Relaxed structures from a DFT study of an N dangling bond (backed by two Si) near the interface of Si3N4 on Si(001)

They can include metastable forms and reference structures, such as a clean host or a free molecule. Learned potentials proposed many of the starting structures, and made any amorphous part.

A reaction's end (H19N72Si163, net moment 1 μB), relaxed in r2SCAN:
254
Lattice="11.5491 0 0 0 11.5491 0 0.5542 0.4135 28.1478" pbc="T T T"
N 6.852 3.533 0.039
Si 6.555 8.952 0.049
N 11.393 5.03 0.099
N 6.55 10.64 0.13
H 0.1 5.994 0.28
N 4.029 3.937 0.474
N 4.149 0.225 0.58
Si 9.706 0.461 0.805
Si 9.914 4.56 0.985
Si 9.71 8.471 0.978
Si 2.471 3.463 1.153
Si 5.631 3.802 1.223
Si 2.541 11.522 1.245
Si 2.804 7.729 1.333
Si 5.638 11.417 1.419
Si 5.201 7.837 1.55
Si 9.957 2.373 2.225
Si 2.115 5.668 2.35
Si 9.759 6.394 2.382
Si 5.874 5.812 2.515
Si 9.621 10.209 2.49
Si 5.982 1.92 2.585
Si 2.154 9.641 2.583
Si 2.256 1.808 2.712
Si 5.706 9.68 2.936
Si 8.025 2.167 3.732
Si 0.173 6.061 3.707
Si 0.19 2.152 3.795
Si 7.862 6.055 3.778
Si 0.088 9.888 3.773
Si 3.955 5.777 3.894
Si 7.814 9.853 3.959
Si 4.135 1.935 4.063
Si 3.83 9.739 4.227
Si 0.169 4.114 5.116
Si 7.917 4.084 5.123
Si 0.154 7.931 5.148
Si 0.152 0.228 5.201
Si 7.881 0.274 5.233
Si 7.841 7.891 5.248
Si 4.034 3.933 5.307
Si 3.937 7.705 5.326
Si 3.992 0.126 5.501
Si 9.815 4.065 6.524
Si 9.797 0.185 6.608
Si 2.049 4.038 6.568
Si 6.007 4.037 6.567
Si 5.918 7.844 6.606
Si 2.008 7.853 6.62
Si 9.797 7.865 6.56
Si 1.999 0.208 6.695
Si 6 0.191 6.691
Si 9.798 2.157 7.923
Si 9.799 5.955 7.944
Si 2.023 2.16 7.989
Si 5.963 2.152 7.986
Si 2.039 5.938 7.964
Si 5.954 5.937 7.966
Si 2.052 9.774 7.981
Si 5.958 9.761 7.981
Si 9.793 9.774 7.959
Si 3.992 2.161 9.297
Si 7.896 2.157 9.322
Si 11.698 5.939 9.345
Si 3.992 5.962 9.29
Si 7.873 5.954 9.319
Si 7.871 9.746 9.347
Si 4.004 9.781 9.311
Si 11.673 2.159 9.355
Si 11.702 9.752 9.36
Si 3.998 0.193 10.599
Si 7.877 0.191 10.608
Si 11.702 0.184 10.632
Si 3.983 4.075 10.682
Si 7.868 4.073 10.721
Si 11.701 4.068 10.749
Si 7.858 7.825 10.745
Si 3.997 7.852 10.701
Si 11.713 7.824 10.755
Si 5.932 0.235 11.923
Si 2.088 0.207 11.966
Si 5.898 4.091 12.043
Si 9.784 11.683 11.971
Si 2.099 4.083 12.101
Si 9.784 4.082 12.1
Si 2.105 7.835 12.13
Si 5.9 7.835 12.1
Si 9.781 7.79 12.115
Si 5.868 2.136 13.319
Si 9.794 2.069 13.275
Si 2.054 9.858 13.342
Si 5.949 9.88 13.27
Si 2.132 2.107 13.36
Si 9.783 9.77 13.354
Si 2.128 5.932 13.606
Si 5.865 5.919 13.559
Si 9.792 5.928 13.605
Si 7.84 2.04 14.534
Si 11.715 2.029 14.603
Si 4.03 10.026 14.582
Si 7.839 9.771 14.659
Si 11.687 9.783 14.725
Si 4.013 2.199 14.797
Si 7.792 5.864 14.921
Si 11.757 5.935 14.998
Si 4.015 5.929 15.119
Si 7.828 11.732 15.92
Si 4.11 8.222 15.979
Si 11.631 11.726 16.026
Si 4 0.286 16.133
Si 7.862 3.759 16.089
Si 11.709 3.795 16.108
Si 7.725 7.915 16.11
Si 11.827 7.994 16.257
Si 3.988 3.809 16.581
H 9.454 9.545 17.173
Si 9.666 0.645 17.28
Si 9.789 3.142 17.291
Si 9.732 7.967 17.407
Si 2.349 8.681 17.406
Si 6.015 11.709 17.397
Si 1.981 11.788 17.409
Si 5.893 8.543 17.479
H 9.618 6.434 17.599
Si 6.167 3.224 17.651
Si 1.804 3.311 17.74
N 6.062 10.143 18.193
N 2.104 10.249 18.269
N 1.622 1.642 18.488
N 6.274 1.555 18.462
N 2.767 7.437 18.559
N 5.653 7.38 18.746
H 6.382 6.673 18.806
N 9.807 3.954 18.892
H 11.584 7.171 18.917
H 6.794 10.104 18.915
N 6.651 4.336 18.954
N 1.337 4.524 18.951
N 4.019 5.102 19.445
Si 4.177 6.836 19.417
N 11.123 9.891 19.447
Si 9.916 11.145 19.404
Si 1.353 7.331 19.554
Si 9.821 8.709 19.635
Si 8.227 4.06 19.68
Si 11.331 4.241 19.767
Si 1.234 10.149 19.801
Si 0.775 1.366 20.055
N 8.741 10.071 20.133
N 10.658 0.875 20.208
Si 6.412 1.686 20.224
Si 5.371 4.303 20.197
Si 2.471 4.894 20.274
H 10.038 1.661 20.371
N 7.82 2.616 20.625
N 1.627 8.734 20.561
N 5.102 2.706 20.705
N 0.507 2.921 20.668
N 1.747 6.333 20.831
N 1.58 11.535 20.818
H 3.999 10.255 20.877
N 9.294 7.762 21.015
N 8.395 5.045 21.093
H 6.122 8.658 21.055
N 4.158 7.177 21.194
N 10.952 5.064 21.276
N 5.987 0.56 21.51
Si 2.579 7.729 21.541
H 6.521 5.793 21.614
Si 8.345 9.213 21.614
N 5.782 5.103 21.675
Si 9.595 6.147 21.693
N 6.617 9.217 21.749
N 3.092 4.375 21.822
N 3.983 10.395 21.89
Si 8.298 3.585 22.002
Si 11.247 3.483 22.052
Si 4.882 1.796 22.161
Si 4.286 5.705 22.221
Si 2.648 11.473 22.237
Si 5.696 10.572 22.299
N 3.167 1.575 22.369
N 9.783 2.772 22.388
H 11.592 8.764 22.496
Si 2.503 3.107 22.843
H 11.023 11.566 22.809
N 11.307 7.972 23.061
N 2.411 8.08 23.127
N 0.819 3.041 23.226
N 8.961 9.538 23.244
N 9.291 6.41 23.43
N 7.99 3.805 23.715
N 5.438 2.034 23.821
Si 9.816 8.081 23.84
N 2.095 10.839 23.815
N 10.889 11.522 23.819
N 8.219 0.941 23.864
Si 9.104 2.41 23.911
N 4.217 5.947 23.926
Si 1.103 7.43 23.944
N 6.047 10.823 24.009
N 1.355 5.787 24.097
H 4.435 7.922 24.249
Si 9.226 11.079 24.187
Si 2.667 9.248 24.329
Si 6.584 0.881 24.449
N 3.079 3.528 24.383
H 0.592 5.272 24.526
Si 8.388 5.322 24.488
N 4.301 8.822 24.701
Si 11.981 2.743 24.848
Si 2.822 5.202 24.753
Si 0.797 11.539 24.782
N 7.04 6.298 24.894
Si 5.492 5.638 25.027
N 10.274 2.508 25.081
Si 4.463 2.795 25.075
N 1.405 8.432 25.339
Si 5.556 9.77 25.294
N 1.29 1.485 25.541
N 10.095 8.395 25.565
N 5.235 4.137 25.8
N 11.941 4.085 25.909
N 8.808 10.837 25.865
N 9.107 4.88 26.022
N 6.573 1.008 26.194
N 11.886 10.713 26.155
N 3.921 1.73 26.321
Si 10.302 3.72 26.26
N 6.98 8.839 26.289
Si 11.661 9.035 26.272
Si 8.817 9.224 26.363
N 2.808 5.338 26.494
Si 6.765 7.075 26.452
N 4.746 10.578 26.53
N 5.189 6.518 26.578
Si 2.302 1.717 26.947
Si 5.033 0.633 27.007
H 4.035 10.036 27.002
Si 7.998 11.939 27.038
Si 4.436 5.062 27.079
Si 1.41 4.577 27.166
H 10.262 3.256 27.644
Si 8.577 5.083 27.689
N 7.787 6.584 27.698
Si 11.993 11.077 27.833
N 9.028 1.332 27.907
N 2.051 3.182 27.945
N 11.598 9.249 28.039
N 2.032 11.884 28.002
H 7.745 2.978 28.131
H 8.38 7.313 28.083
H 2.977 8.327 28.05
N 8.837 9.003 28.073

A reaction's end (H19N72Si163, net moment 1 μB), relaxed in r2SCAN:
254
Lattice="11.5491 0 0 0 11.5491 0 0.5542 0.4135 28.1478" pbc="T T T"
N 6.864 3.525 0.031
Si 6.566 8.947 0.044
N 11.407 5.019 0.098
N 6.561 10.636 0.122
H 0.11 5.984 0.274
N 4.041 3.929 0.473
N 4.161 0.218 0.573
Si 9.718 0.453 0.799
Si 9.929 4.549 0.985
Si 9.722 8.465 0.973
Si 2.482 3.454 1.151
Si 5.645 3.794 1.218
Si 2.553 11.514 1.238
Si 2.817 7.721 1.329
Si 5.65 11.411 1.413
Si 5.213 7.831 1.547
Si 9.971 2.363 2.223
Si 2.128 5.66 2.347
Si 9.772 6.386 2.377
Si 5.888 5.806 2.511
Si 9.634 10.202 2.486
Si 5.996 1.913 2.581
Si 2.167 9.633 2.578
Si 2.269 1.799 2.709
Si 5.72 9.675 2.93
Si 8.039 2.159 3.729
Si 0.187 6.054 3.703
Si 0.203 2.144 3.793
Si 7.876 6.049 3.774
Si 0.102 9.881 3.77
Si 3.969 5.77 3.89
Si 7.828 9.846 3.955
Si 4.148 1.927 4.058
Si 3.844 9.732 4.222
Si 0.184 4.107 5.112
Si 7.931 4.077 5.119
Si 0.169 7.924 5.144
Si 0.167 0.22 5.199
Si 7.896 0.268 5.23
Si 7.855 7.885 5.244
Si 4.049 3.925 5.303
Si 3.952 7.698 5.321
Si 4.007 0.119 5.497
Si 9.83 4.059 6.52
Si 9.811 0.178 6.605
Si 2.065 4.03 6.566
Si 6.022 4.031 6.563
Si 2.023 7.846 6.616
Si 5.933 7.838 6.602
Si 9.812 7.859 6.556
Si 2.015 0.201 6.692
Si 6.015 0.185 6.688
Si 9.814 2.151 7.919
Si 9.815 5.949 7.939
Si 5.979 2.147 7.983
Si 2.04 2.153 7.988
Si 2.056 5.932 7.961
Si 5.97 5.931 7.962
Si 2.069 9.766 7.978
Si 5.974 9.755 7.978
Si 9.808 9.768 7.955
Si 4.01 2.156 9.297
Si 7.912 2.151 9.319
Si 7.889 5.949 9.315
Si 11.714 5.933 9.34
Si 4.01 5.957 9.287
Si 7.886 9.74 9.343
Si 4.021 9.775 9.308
Si 11.688 2.152 9.352
Si 11.718 9.746 9.355
Si 4.019 0.186 10.597
Si 7.894 0.184 10.605
Si 11.718 0.176 10.629
Si 4.001 4.072 10.682
Si 7.883 4.068 10.717
Si 11.718 4.062 10.745
Si 4.017 7.847 10.7
Si 7.875 7.819 10.743
Si 11.729 7.818 10.749
Si 5.952 0.225 11.924
Si 2.107 0.206 11.959
Si 5.917 4.087 12.044
Si 9.801 11.673 11.969
Si 2.114 4.082 12.099
Si 9.8 4.074 12.094
Si 2.122 7.833 12.123
Si 5.92 7.83 12.102
Si 9.799 7.785 12.111
Si 5.886 2.129 13.314
Si 9.811 2.061 13.269
Si 2.078 9.857 13.332
Si 5.979 9.872 13.279
Si 2.15 2.105 13.354
Si 9.799 9.76 13.357
Si 2.145 5.934 13.603
Si 5.885 5.915 13.561
Si 9.806 5.92 13.597
Si 7.858 2.023 14.529
Si 11.733 2.026 14.595
Si 4.05 10.023 14.575
Si 7.865 9.74 14.679
Si 11.712 9.782 14.715
Si 4.03 2.196 14.792
Si 7.814 5.848 14.922
Si 11.768 5.928 14.989
Si 4.03 5.929 15.117
Si 7.855 11.723 15.923
Si 4.127 8.223 15.978
Si 11.65 11.728 16.022
Si 4.02 0.283 16.127
Si 7.875 3.745 16.077
Si 11.726 3.795 16.099
Si 7.774 7.868 16.15
Si 11.847 7.982 16.247
Si 4.003 3.81 16.574
H 9.617 9.79 17.132
Si 9.69 0.684 17.281
Si 9.805 3.159 17.283
Si 9.748 8.301 17.305
Si 2.366 8.684 17.401
Si 6.036 11.707 17.387
Si 2.001 11.791 17.402
Si 5.914 8.535 17.47
Si 6.181 3.224 17.642
Si 1.818 3.314 17.734
N 6.085 10.139 18.183
N 2.124 10.251 18.263
N 1.638 1.645 18.483
N 6.288 1.556 18.453
N 2.778 7.439 18.554
H 6.395 6.685 18.826
N 5.665 7.389 18.755
N 9.817 4.001 18.873
N 6.662 4.341 18.943
N 1.35 4.53 18.943
H 11.59 7.186 18.907
H 6.828 10.105 18.892
N 4.029 5.106 19.437
Si 4.187 6.839 19.415
N 11.146 9.891 19.433
Si 9.943 11.157 19.392
Si 1.362 7.336 19.546
Si 9.839 8.712 19.609
Si 8.238 4.071 19.671
Si 11.344 4.252 19.76
Si 1.257 10.152 19.794
Si 0.794 1.37 20.05
N 8.767 10.078 20.113
N 10.681 0.871 20.223
Si 6.425 1.694 20.213
Si 5.381 4.308 20.186
Si 2.483 4.897 20.269
H 10.058 1.652 20.4
N 7.836 2.622 20.611
N 1.641 8.736 20.557
N 5.112 2.711 20.693
N 0.516 2.928 20.657
N 1.752 6.334 20.823
N 1.601 11.539 20.81
H 6.164 8.738 20.949
H 4.006 10.25 20.873
N 9.31 7.762 20.984
N 8.405 5.048 21.088
N 4.163 7.175 21.189
N 10.963 5.067 21.272
N 6.001 0.575 21.504
Si 2.586 7.725 21.537
H 6.528 5.794 21.62
Si 8.375 9.225 21.59
N 5.793 5.099 21.667
Si 9.606 6.15 21.686
N 6.64 9.265 21.68
N 3.104 4.38 21.818
N 3.998 10.4 21.884
Si 11.259 3.485 22.044
Si 8.312 3.587 21.994
Si 4.894 1.807 22.153
Si 4.305 5.711 22.222
Si 2.662 11.477 22.232
Si 5.707 10.591 22.284
N 3.181 1.579 22.362
N 9.796 2.771 22.378
H 11.6 8.76 22.492
Si 2.515 3.111 22.837
H 11.033 11.56 22.8
H 6.376 7.616 22.968
N 11.313 7.965 23.052
N 2.418 8.076 23.122
N 0.831 3.039 23.216
N 8.969 9.533 23.228
N 9.295 6.409 23.423
N 8.006 3.8 23.709
N 5.449 2.032 23.816
Si 9.823 8.076 23.833
N 2.106 10.837 23.808
N 10.899 11.513 23.81
N 8.232 0.937 23.855
Si 9.118 2.406 23.901
N 4.229 5.94 23.928
Si 1.111 7.426 23.938
N 6.063 10.815 23.995
N 1.365 5.784 24.096
H 4.446 7.924 24.237
Si 9.235 11.074 24.178
Si 2.675 9.246 24.323
Si 6.596 0.877 24.441
N 3.087 3.524 24.38
H 0.604 5.269 24.529
Si 8.408 5.311 24.489
N 4.305 8.818 24.7
Si 11.997 2.739 24.839
Si 2.833 5.198 24.753
Si 0.806 11.534 24.775
N 7.063 6.266 24.93
Si 5.504 5.633 25.033
N 10.29 2.502 25.071
Si 4.473 2.79 25.072
N 1.41 8.431 25.331
Si 5.569 9.76 25.283
N 1.302 1.479 25.533
N 10.103 8.39 25.556
N 5.241 4.131 25.802
N 11.958 4.076 25.904
N 8.814 10.828 25.854
N 9.132 4.872 26.022
N 11.892 10.71 26.149
N 6.585 1.002 26.185
N 3.932 1.721 26.314
Si 10.32 3.707 26.257
N 6.992 8.828 26.286
Si 11.668 9.032 26.265
Si 8.825 9.216 26.357
N 2.818 5.334 26.494
Si 6.779 7.062 26.467
N 4.763 10.572 26.52
N 5.199 6.514 26.585
Si 2.314 1.709 26.94
Si 5.046 0.626 27
H 4.05 10.03 26.989
Si 8.009 11.932 27.029
Si 4.445 5.056 27.08
Si 1.423 4.568 27.164
H 10.284 3.241 27.641
Si 8.594 5.073 27.688
N 7.805 6.574 27.711
Si 12.004 11.071 27.827
N 9.043 1.322 27.897
N 2.064 3.173 27.941
H 2.989 8.32 28.046
N 11.609 9.243 28.032
N 2.044 11.876 27.995
H 7.753 2.969 28.121
H 8.394 7.302 28.101
N 8.849 9 28.068

A reaction's end (H19N72Si163, net moment 1 μB), relaxed in r2SCAN:
254
Lattice="11.5491 0 0 0 11.5491 0 0.5542 0.4135 28.1478" pbc="T T T"
N 6.875 3.535 0.035
Si 6.57 8.953 0.026
N 11.421 5.021 0.099
N 6.577 10.642 0.133
H 0.101 5.998 0.242
N 4.043 3.933 0.458
N 4.166 0.229 0.578
Si 9.73 0.451 0.792
Si 9.933 4.557 0.967
Si 9.727 8.469 0.959
Si 2.487 3.456 1.13
Si 5.643 3.801 1.204
Si 2.558 11.523 1.233
Si 2.819 7.727 1.324
Si 5.655 11.416 1.409
Si 5.217 7.841 1.536
Si 9.971 2.368 2.22
Si 2.13 5.665 2.341
Si 9.775 6.391 2.376
Si 5.884 5.813 2.501
Si 9.638 10.197 2.49
Si 5.996 1.922 2.575
Si 2.167 9.637 2.577
Si 2.272 1.811 2.705
Si 5.717 9.676 2.93
Si 8.039 2.164 3.724
Si 0.189 6.055 3.697
Si 0.206 2.149 3.787
Si 7.875 6.052 3.764
Si 0.102 9.884 3.767
Si 3.969 5.774 3.885
Si 7.824 9.852 3.952
Si 4.15 1.933 4.053
Si 3.841 9.739 4.22
Si 0.181 4.112 5.113
Si 7.928 4.083 5.115
Si 0.167 7.926 5.145
Si 0.165 0.226 5.196
Si 7.893 0.273 5.226
Si 7.852 7.886 5.24
Si 4.046 3.93 5.302
Si 3.953 7.699 5.319
Si 4.005 0.124 5.495
Si 9.825 4.063 6.515
Si 9.807 0.182 6.6
Si 2.063 4.034 6.563
Si 6.02 4.034 6.56
Si 5.931 7.841 6.601
Si 2.021 7.852 6.613
Si 9.806 7.863 6.552
Si 2.011 0.206 6.688
Si 6.012 0.188 6.684
Si 9.806 2.154 7.915
Si 9.808 5.952 7.937
Si 5.973 2.148 7.979
Si 2.035 2.156 7.985
Si 2.053 5.935 7.96
Si 5.964 5.932 7.961
Si 2.066 9.773 7.976
Si 5.97 9.759 7.976
Si 9.803 9.773 7.951
Si 4.005 2.158 9.293
Si 7.904 2.153 9.315
Si 11.68 2.157 9.342
Si 11.706 5.937 9.335
Si 4.005 5.96 9.286
Si 7.884 5.951 9.314
Si 7.882 9.742 9.341
Si 4.016 9.776 9.305
Si 11.711 9.749 9.35
Si 4.011 0.188 10.592
Si 7.884 0.187 10.602
Si 11.709 0.185 10.617
Si 3.992 4.072 10.679
Si 7.873 4.065 10.715
Si 11.71 4.063 10.738
Si 4.01 7.849 10.697
Si 7.866 7.822 10.74
Si 11.723 7.823 10.744
Si 2.093 0.214 11.948
Si 5.942 0.227 11.922
Si 5.908 4.088 12.043
Si 9.794 11.678 11.962
Si 2.103 4.084 12.093
Si 9.792 4.073 12.09
Si 2.114 7.832 12.12
Si 5.911 7.828 12.1
Si 9.793 7.783 12.107
Si 2.141 2.108 13.349
Si 5.873 2.128 13.314
Si 9.8 2.061 13.268
Si 9.793 9.764 13.342
Si 2.055 9.865 13.314
Si 5.967 9.87 13.272
Si 2.133 5.932 13.598
Si 5.874 5.913 13.56
Si 9.797 5.917 13.591
Si 7.844 2.026 14.534
Si 11.727 2.027 14.596
Si 4.024 10.036 14.555
Si 7.86 9.74 14.666
Si 11.699 9.776 14.712
Si 4.017 2.21 14.798
Si 7.806 5.843 14.92
Si 11.757 5.921 14.988
Si 4.015 5.923 15.115
Si 4.088 8.226 15.934
Si 7.856 11.715 15.915
Si 11.632 11.725 16.015
Si 4.01 0.287 16.115
Si 7.863 3.743 16.086
Si 11.721 3.791 16.102
Si 7.773 7.871 16.129
Si 11.824 7.977 16.243
Si 3.998 3.811 16.599
H 9.6 9.786 17.133
Si 9.682 0.678 17.292
Si 9.8 3.157 17.289
Si 9.73 8.299 17.323
Si 5.876 8.525 17.407
Si 2.351 8.665 17.396
Si 6.03 11.695 17.389
Si 1.989 11.782 17.405
Si 6.179 3.222 17.672
Si 1.809 3.308 17.751
N 6.052 10.115 18.15
N 2.107 10.238 18.247
N 6.3 1.535 18.443
N 1.615 1.629 18.477
N 2.746 7.411 18.531
N 5.578 7.304 18.572
H 6.34 6.651 18.721
N 9.816 3.986 18.871
H 11.576 7.191 18.935
H 6.714 10.056 18.933
N 6.661 4.323 18.952
N 1.341 4.515 18.952
N 4.026 5.068 19.446
Si 4.172 6.796 19.385
N 11.146 9.887 19.435
Si 9.929 11.142 19.414
Si 1.358 7.331 19.561
Si 9.845 8.707 19.636
Si 8.234 4.064 19.684
Si 11.34 4.238 19.77
Si 1.26 10.14 19.8
Si 0.778 1.355 20.061
N 8.76 10.064 20.132
N 10.666 0.855 20.239
Si 6.419 1.678 20.218
Si 5.399 4.301 20.271
Si 2.487 4.877 20.287
H 10.045 1.633 20.442
H 7.08 7.162 20.449
N 7.817 2.616 20.624
N 1.668 8.732 20.559
N 5.077 2.657 20.65
N 0.496 2.906 20.662
N 1.77 6.332 20.823
N 1.602 11.529 20.808
H 6.793 6.641 20.899
H 4.011 10.195 20.9
N 9.366 7.769 21.015
N 8.455 5.03 21.078
N 4.204 7.16 21.157
N 10.991 5.065 21.278
H 6.076 8.499 21.331
N 6.012 0.558 21.518
Si 2.631 7.703 21.529
Si 8.354 9.201 21.61
N 5.834 4.999 21.723
Si 9.621 6.137 21.684
N 3.048 4.354 21.827
N 6.631 9.241 21.755
N 4.001 10.386 21.903
Si 11.242 3.477 22.05
Si 8.247 3.619 22.007
Si 4.887 1.801 22.141
Si 4.403 5.646 22.197
Si 2.667 11.466 22.234
Si 5.711 10.582 22.3
N 3.177 1.56 22.38
N 9.762 2.794 22.382
H 11.616 8.757 22.472
Si 2.497 3.094 22.834
H 11.035 11.572 22.806
N 11.333 7.983 23.061
N 2.439 8.07 23.114
N 0.81 3.008 23.222
N 8.983 9.539 23.24
N 9.314 6.415 23.423
N 7.99 3.812 23.736
N 5.448 2.035 23.81
Si 9.839 8.082 23.826
N 2.106 10.83 23.811
N 10.902 11.526 23.816
N 8.229 0.943 23.864
Si 9.103 2.422 23.9
N 4.231 5.949 23.909
Si 1.128 7.423 23.925
N 6.05 10.834 24.02
N 1.362 5.781 24.089
Si 9.237 11.082 24.176
H 4.447 7.911 24.265
Si 2.686 9.239 24.313
Si 6.593 0.889 24.441
N 3.078 3.519 24.378
H 0.598 5.269 24.516
Si 8.397 5.336 24.473
Si 2.841 5.2 24.719
N 4.315 8.818 24.708
Si 11.977 2.73 24.843
Si 0.81 11.532 24.772
N 7.056 6.311 24.898
Si 5.508 5.638 24.998
N 10.269 2.504 25.084
Si 4.473 2.799 25.054
N 1.427 8.421 25.33
Si 5.564 9.774 25.291
N 1.293 1.477 25.543
N 10.113 8.39 25.56
N 5.252 4.136 25.785
N 11.946 4.074 25.906
N 8.827 10.838 25.862
N 9.124 4.902 26.016
N 11.904 10.703 26.147
N 6.59 1.013 26.195
Si 10.304 3.728 26.245
N 3.936 1.731 26.312
N 6.997 8.841 26.296
Si 11.682 9.023 26.255
Si 6.773 7.072 26.447
Si 8.837 9.223 26.35
N 2.821 5.331 26.474
N 4.771 10.575 26.545
N 5.199 6.517 26.572
Si 2.317 1.715 26.93
Si 5.048 0.639 26.996
H 4.035 10.045 26.992
Si 8.015 11.939 27.025
Si 1.428 4.572 27.145
Si 4.449 5.06 27.053
H 10.246 3.276 27.639
Si 8.59 5.093 27.675
N 7.787 6.586 27.709
Si 12.015 11.065 27.819
N 9.046 1.325 27.912
N 2.063 3.178 27.937
H 2.985 8.323 28.044
N 11.622 9.239 28.032
N 2.048 11.883 27.998
H 7.761 2.979 28.115
H 8.39 7.315 28.078
N 8.855 9.002 28.066
